Relaxed structures: F-43m InSb(110) on Fm-3m MgO(100)

3 cells of InSb(110) on 10 of MgO(100), with [001] along [01-3]; the film is strained by +1.4% and −4.4% in the plane and +0.7% along its normal. The learned potential PET-MAD placed the film on the substrate, for up to three pairs of terminations. DFT then relaxed up to 6 Å on each side of the interface, with the rest of the substrate held and the rest of the film rigid, and the same atoms of each slab alone.

The interface (30 In, 90 Mg, 90 O and 30 Sb atoms), relaxed in r2SCAN+rVV10:
240
Lattice="2.9591 5.9181 0 -11.8363 5.9181 0 0 0 56" pbc="T T F"
O -1.482 1.479 7.327
Mg -2.962 2.959 7.343
Mg -0.003 2.959 7.343
O -7.4 4.438 7.327
O -4.441 4.438 7.327
O -1.482 4.438 7.327
O 1.477 4.438 7.327
Mg -8.88 5.918 7.343
Mg -5.921 5.918 7.343
Mg -2.962 5.918 7.343
Mg -0.003 5.918 7.343
Mg 2.956 5.918 7.343
O -10.359 7.397 7.327
O -7.4 7.397 7.327
O -4.441 7.397 7.327
O -1.482 7.397 7.327
Mg -8.88 8.877 7.343
Mg -5.921 8.877 7.343
Mg -2.962 8.877 7.343
O -7.4 10.357 7.327
Mg -1.482 1.479 9.431
Mg -7.4 4.439 9.431
Mg -4.441 4.439 9.431
Mg -1.482 4.439 9.431
Mg 1.477 4.439 9.431
Mg -10.359 7.397 9.431
Mg -7.4 7.397 9.431
Mg -4.441 7.397 9.431
Mg -1.482 7.398 9.431
Mg -7.4 10.357 9.431
O -2.962 2.958 9.45
O -0.003 2.958 9.45
O -8.88 5.918 9.45
O -5.921 5.918 9.45
O -2.962 5.918 9.45
O -0.003 5.918 9.45
O 2.956 5.918 9.45
O -8.88 8.877 9.45
O -5.921 8.877 9.45
O -2.962 8.877 9.45
O -1.481 1.479 11.543
Mg -2.961 2.959 11.526
Mg -0.002 2.959 11.526
O -7.4 4.438 11.543
O -4.44 4.438 11.543
O -1.481 4.438 11.543
O 1.478 4.438 11.543
Mg -8.879 5.918 11.526
Mg -5.92 5.918 11.526
Mg -2.961 5.918 11.526
Mg -0.002 5.918 11.526
Mg 2.957 5.918 11.526
O -10.359 7.397 11.543
O -7.4 7.397 11.543
O -4.44 7.397 11.543
O -1.481 7.397 11.543
Mg -8.879 8.877 11.526
Mg -5.92 8.877 11.526
Mg -2.961 8.877 11.526
O -7.4 10.356 11.543
O 0 0 13.626
Mg -1.48 1.48 13.626
O -5.918 2.959 13.626
O -2.959 2.959 13.626
O 0 2.959 13.626
Mg -7.398 4.439 13.626
Mg -4.439 4.439 13.626
Mg -1.48 4.439 13.626
Mg 1.479 4.439 13.626
O -8.877 5.918 13.626
O -5.918 5.918 13.626
O -2.959 5.918 13.626
O 0 5.918 13.626
Mg -10.357 7.398 13.626
Mg -7.398 7.398 13.626
Mg -4.439 7.398 13.626
Mg -1.479 7.398 13.626
O -8.877 8.877 13.626
O -5.918 8.877 13.626
Mg -7.398 10.357 13.626
Mg 0 0 15.718
O -1.48 1.48 15.718
Mg -5.918 2.959 15.718
Mg -2.959 2.959 15.718
Mg 0 2.959 15.718
O -7.398 4.439 15.718
O -4.439 4.439 15.718
O -1.48 4.439 15.718
O 1.479 4.439 15.718
Mg -8.877 5.918 15.718
Mg -5.918 5.918 15.718
Mg -2.959 5.918 15.718
Mg 0 5.918 15.718
O -10.357 7.398 15.718
O -7.398 7.398 15.718
O -4.439 7.398 15.718
O -1.479 7.398 15.718
Mg -8.877 8.877 15.718
Mg -5.918 8.877 15.718
O -7.398 10.357 15.718
O 0 0 17.811
Mg -1.48 1.48 17.811
O -5.918 2.959 17.811
O -2.959 2.959 17.811
O 0 2.959 17.811
Mg -7.398 4.439 17.811
Mg -4.439 4.439 17.811
Mg -1.48 4.439 17.811
Mg 1.479 4.439 17.811
O -8.877 5.918 17.811
O -5.918 5.918 17.811
O -2.959 5.918 17.811
O 0 5.918 17.811
Mg -10.357 7.398 17.811
Mg -7.398 7.398 17.811
Mg -4.439 7.398 17.811
Mg -1.479 7.398 17.811
O -8.877 8.877 17.811
O -5.918 8.877 17.811
Mg -7.398 10.357 17.811
Mg 0 0.001 19.909
O -1.48 1.48 19.914
Mg -5.919 2.959 19.911
Mg -2.959 2.96 19.909
Mg 0 2.96 19.909
O -7.398 4.438 19.915
O -4.439 4.439 19.914
O -1.48 4.439 19.913
O 1.48 4.439 19.913
Mg -8.877 5.918 19.91
Mg -5.918 5.918 19.91
Mg -2.96 5.918 19.91
Mg 0 5.918 19.909
O -10.358 7.398 19.913
O -7.397 7.397 19.913
O -4.438 7.397 19.915
O -1.479 7.398 19.915
Mg -8.877 8.876 19.909
Mg -5.918 8.877 19.911
O -7.397 10.357 19.914
O 0 0.003 22.011
Mg -1.48 1.482 22.013
O -2.957 2.965 22.012
O 0 2.963 22.014
Mg -7.398 4.437 22.017
Mg -4.44 4.437 22.016
Mg -1.479 4.439 22.013
Mg 1.481 4.44 22.011
O -8.877 5.921 22.014
O -5.917 5.919 22.011
O -2.958 5.915 22.015
O -0.002 5.914 22.01
Mg -10.358 7.396 22.015
Mg -7.397 7.396 22.014
Mg -4.438 7.399 22.017
Mg -1.48 7.399 22.013
O -8.879 8.874 22.007
O -5.918 8.875 22.013
O -2.959 8.876 22.016
Mg -7.397 10.359 22.013
Mg -0.001 0.006 24.108
O -1.482 1.49 24.115
Mg -5.917 2.965 24.117
Mg -2.962 2.958 24.1
Mg 0 2.956 24.101
O -7.394 4.441 24.128
O -4.435 4.441 24.139
O 1.478 4.433 24.129
Mg -8.877 5.914 24.11
Mg -5.922 5.914 24.09
Mg -2.963 5.918 24.099
Mg 0.005 5.924 24.091
O -7.399 7.397 24.144
O -1.473 7.39 24.117
Mg -8.874 8.876 24.079
Mg -5.916 8.879 24.103
O -7.408 10.359 24.116
O -1.478 4.442 24.183
O -10.354 7.402 24.155
O -4.443 7.393 24.15
Sb 1.531 5.722 27.241
Sb -2.446 7.782 27.248
Sb -6.426 9.718 27.273
In -1.142 5.43 27.957
In -5.065 7.441 28.09
In -9.046 9.325 28.105
In -0.923 1.006 29.763
In -4.81 2.978 29.785
In -8.756 4.945 29.785
Sb -2.064 3.576 29.853
Sb -6.012 5.516 29.88
Sb -10 7.456 29.919
In -1.342 5.017 32.176
Sb 1.395 5.563 32.177
In -5.288 6.99 32.176
Sb -2.55 7.536 32.177
In -9.233 8.962 32.176
Sb -6.496 9.509 32.177
In -0.849 1.072 34.501
In -4.795 3.044 34.501
Sb -2.057 3.591 34.501
In -8.74 5.017 34.501
Sb -6.002 5.563 34.501
Sb -9.948 7.536 34.501
In -1.342 5.017 36.825
Sb 1.395 5.563 36.826
In -5.288 6.99 36.825
Sb -2.55 7.536 36.826
In -9.233 8.962 36.825
Sb -6.496 9.509 36.826
In -0.849 1.072 39.149
In -4.795 3.044 39.149
In -8.74 5.017 39.149
Sb -2.057 3.591 39.15
Sb -6.002 5.563 39.15
Sb -9.948 7.536 39.15
In -1.342 5.017 41.474
Sb 1.395 5.563 41.474
In -5.288 6.99 41.474
Sb -2.55 7.536 41.474
In -9.233 8.962 41.474
Sb -6.496 9.509 41.474
In -0.849 1.072 43.798
In -4.795 3.044 43.798
Sb -2.057 3.591 43.798
In -8.74 5.017 43.798
Sb -6.002 5.563 43.798
Sb -9.948 7.536 43.798
Sb 1.376 5.519 46.084
Sb -2.569 7.492 46.084
Sb -6.515 9.465 46.084
In -1.368 4.962 46.187
In -5.314 6.934 46.187
In -9.259 8.907 46.187
In -0.642 1.51 47.866
In -4.587 3.483 47.866
In -8.532 5.456 47.866
Sb -1.969 3.786 48.714
Sb -5.914 5.759 48.714
Sb -9.86 7.732 48.714

The strained slab of F-43m InSb(110) alone (30 In and 30 Sb atoms), relaxed in r2SCAN+rVV10:
60
Lattice="2.9591 5.9181 0 -11.8363 5.9181 0 0 0 34.56" pbc="T T F"
Sb 1.479 5.77 6.538
Sb -2.466 7.743 6.537
Sb -6.411 9.715 6.538
In -1.14 5.464 7.401
In -5.084 7.436 7.4
In -9.03 9.41 7.401
In -0.89 1.016 9.062
In -4.835 2.989 9.062
In -8.781 4.962 9.063
Sb -2.089 3.551 9.189
Sb -6.034 5.523 9.189
Sb -9.98 7.496 9.189
In -1.346 5.028 11.468
Sb 1.391 5.575 11.469
In -5.292 7.001 11.468
Sb -2.554 7.547 11.469
In -9.237 8.974 11.468
Sb -6.5 9.52 11.469
In -0.853 1.083 13.793
In -4.799 3.056 13.793
Sb -2.061 3.602 13.793
In -8.744 5.028 13.793
Sb -6.006 5.575 13.793
Sb -9.952 7.547 13.793
In -1.346 5.028 16.117
Sb 1.391 5.575 16.118
In -5.292 7.001 16.117
Sb -2.554 7.547 16.118
In -9.237 8.974 16.117
Sb -6.5 9.52 16.118
In -0.853 1.083 18.441
In -4.799 3.056 18.441
Sb -2.061 3.602 18.442
In -8.744 5.028 18.441
Sb -6.006 5.575 18.442
Sb -9.952 7.547 18.442
In -1.346 5.028 20.765
Sb 1.391 5.575 20.766
In -5.292 7.001 20.765
Sb -2.554 7.547 20.766
In -9.237 8.974 20.765
Sb -6.5 9.52 20.766
In -0.853 1.083 23.09
In -4.799 3.056 23.09
Sb -2.061 3.602 23.09
In -8.744 5.028 23.09
Sb -6.006 5.575 23.09
Sb -9.952 7.547 23.09
Sb 1.372 5.531 25.375
Sb -2.573 7.503 25.375
Sb -6.519 9.476 25.375
In -1.372 4.973 25.479
In -5.318 6.946 25.479
In -9.263 8.918 25.479
In -0.646 1.522 27.158
In -4.591 3.494 27.158
In -8.536 5.467 27.158
Sb -1.973 3.798 28.006
Sb -5.918 5.77 28.006
Sb -9.864 7.743 28.006
